Relaxed structures from a DFT study of the aqueous oxidation of the Ge-Ge bond of Ge(GeH3)(SiH3)(OH)-GeH3 (a cluster model of SiGe) by H2O2; 3 further explicit waters

They can include metastable forms and fragments. Learned potentials proposed many of the starting structures.

The reactants' complex (3 Ge, 18 H, 6 O and 1 Si atoms, singlet), relaxed in B3LYP-D4 in a continuum of water:
28
pbc="F F F"
O -0.398 0.113 0.761
Ge 0.827 0.793 -0.467
Si -0.376 2.446 -1.728
Ge 1.546 -1.166 -1.736
Ge 2.659 1.74 0.853
O -2.855 -0.303 -0.196
O -2.526 -0.959 -1.439
O -0.06 -2.517 1.31
O -1.86 -3.402 -0.533
O -0.496 1.717 2.975
H -0.457 0.691 1.564
H 0.571 3.18 -2.608
H -1.429 1.821 -2.567
H -1.013 3.411 -0.793
H 0.352 -1.872 -2.405
H 2.538 -0.714 -2.827
H 2.258 -2.161 -0.798
H 3.756 2.278 -0.088
H 2.155 2.9 1.739
H 3.267 0.653 1.761
H -1.952 -0.103 0.186
H -1.309 2.245 3.018
H 0.838 -2.738 1.02
H -1.201 -3.149 0.165
H -2.579 -3.843 -0.055
H -2.328 -1.893 -1.145
H 0.214 2.373 2.876
H -0.141 -1.54 1.157

The products' complex (3 Ge, 18 H, 6 O and 1 Si atoms, singlet), relaxed in B3LYP-D4 in a continuum of water:
28
pbc="F F F"
O 0.094 -1.738 0.265
Ge -0.486 -0.428 -0.856
Si -2.881 -0.591 -0.779
Ge 0.791 -0.528 -2.942
Ge -0.068 2.807 -0.652
O -0.01 1.109 0.035
O 2.377 0.824 1.36
O -0.904 -1.763 2.788
O 2.835 -1.655 0.296
O -1.103 1.04 2.626
H 1.083 -1.807 0.26
H -3.321 -1.771 -1.564
H -3.312 -0.736 0.633
H -3.465 0.642 -1.362
H 2.294 -0.537 -2.607
H 0.46 0.701 -3.808
H 0.421 -1.813 -3.704
H -0.246 3.704 0.579
H 1.268 3.042 -1.372
H -1.264 2.868 -1.614
H 1.496 0.936 0.924
H 2.181 0.774 2.307
H -0.551 -1.807 1.862
H -1.761 -2.214 2.751
H 2.79 -0.751 0.697
H 3.107 -1.504 -0.623
H -0.733 1.125 1.721
H -1.093 0.07 2.779

An intermediate (3 Ge, 18 H, 6 O and 1 Si atoms, singlet), relaxed in B3LYP-D4 in a continuum of water:
28
pbc="F F F"
O -2.991 1.441 1.902
Ge -1.82 0.593 0.645
Si 0.27 0.548 1.8
Ge -2.14 2.221 -1.141
Ge -2.923 -1.566 0.33
O 0.545 0.388 -1.685
O -0.352 -0.543 -0.997
O 2.8 -0.789 -1.339
O 1.201 -2.517 -0.447
O 4.207 0.356 0.509
H -3.034 0.931 2.724
H 0.702 -0.852 2.05
H 0.171 1.227 3.124
H 1.339 1.236 1.029
H -3.46 2.994 -0.907
H -2.228 1.537 -2.521
H -1.001 3.262 -1.196
H -4.004 -1.788 1.415
H -1.929 -2.745 0.412
H -3.623 -1.64 -1.046
H 0.222 0.376 -2.602
H 1.237 -2.633 0.515
H 1.996 -0.191 -1.555
H 3.355 -0.327 -0.619
H 2.315 -1.605 -0.91
H 0.501 -1.779 -0.611
H 3.669 1.029 0.958
H 4.976 0.838 0.162
